Relaxed structures from a DFT study of gaseous SiMe(NMe2)2; name: bis(dimethylamido)(methyl)silicon

They can include metastable forms and fragments. An ion may have rearranged or come apart. Learned potentials proposed many of the starting structures.

The neutral form of SiMe(NMe2)2 (5 C, 15 H, 2 N and 1 Si atoms, doublet), relaxed in ωB97X-D3(BJ):
23
pbc="F F F"
Si -0.413 -0.536 -0.686
C -0.97 0.549 -2.127
H -2.068 0.51 -2.194
H -0.676 1.6 -1.962
H -0.564 0.214 -3.093
C -2.4 -0.801 1.251
N -1.185 -0.146 0.811
C -0.773 0.953 1.663
H -2.657 -1.625 0.567
H -3.258 -0.102 1.283
H -2.282 -1.23 2.265
H -0.562 0.609 2.694
H 0.14 1.42 1.266
H -1.557 1.733 1.728
C 1.96 -0.842 0.707
N 1.282 -0.279 -0.447
C 2.198 0.145 -1.488
H 2.61 -0.087 1.188
H 1.224 -1.182 1.45
H 2.595 -1.705 0.431
H 2.892 0.916 -1.105
H 1.652 0.579 -2.336
H 2.811 -0.695 -1.868

The cation of SiMe(NMe2)2 (5 C, 15 H, 2 N and 1 Si atoms, charge +1, singlet), relaxed in ωB97X-D3(BJ):
23
pbc="F F F"
Si -0.186 0.119 -0.543
C -0.726 0.427 -2.267
H -1.729 0.873 -2.305
H -0.017 1.089 -2.788
H -0.765 -0.529 -2.815
C -2.494 1.044 0.621
N -1.259 0.248 0.712
C -1.105 -0.413 2.016
H -2.571 1.55 -0.35
H -2.498 1.814 1.407
H -3.373 0.395 0.753
H -2.032 -0.956 2.253
H -0.283 -1.14 1.995
H -0.917 0.326 2.811
C 2.242 -0.82 -1.361
N 1.387 -0.319 -0.272
C 2.087 -0.236 1.017
H 2.598 -1.834 -1.122
H 1.692 -0.863 -2.31
H 3.113 -0.158 -1.489
H 2.31 -1.241 1.408
H 1.491 0.317 1.754
H 3.035 0.304 0.874

The anion of SiMe(NMe2)2 (5 C, 15 H, 2 N and 1 Si atoms, charge -1, singlet), relaxed in ωB97X-D3(BJ):
23
pbc="F F F"
Si -0.519 -0.697 -0.793
C -1.354 0.74 -1.806
H -2.45 0.622 -1.726
H -1.085 1.752 -1.446
H -1.101 0.68 -2.88
C -1.016 0.927 1.512
N -1.161 -0.346 0.857
C -1.506 -1.399 1.77
H -0.699 1.694 0.791
H -0.248 0.906 2.321
H -1.965 1.264 1.987
H -2.489 -1.223 2.265
H -1.564 -2.355 1.226
H -0.76 -1.522 2.594
C 1.991 -0.543 0.366
N 1.144 0.11 -0.605
C 1.87 0.337 -1.831
H 2.87 0.086 0.62
H 1.426 -0.726 1.295
H 2.383 -1.531 0.02
H 2.776 0.955 -1.654
H 1.24 0.875 -2.558
H 2.214 -0.606 -2.325
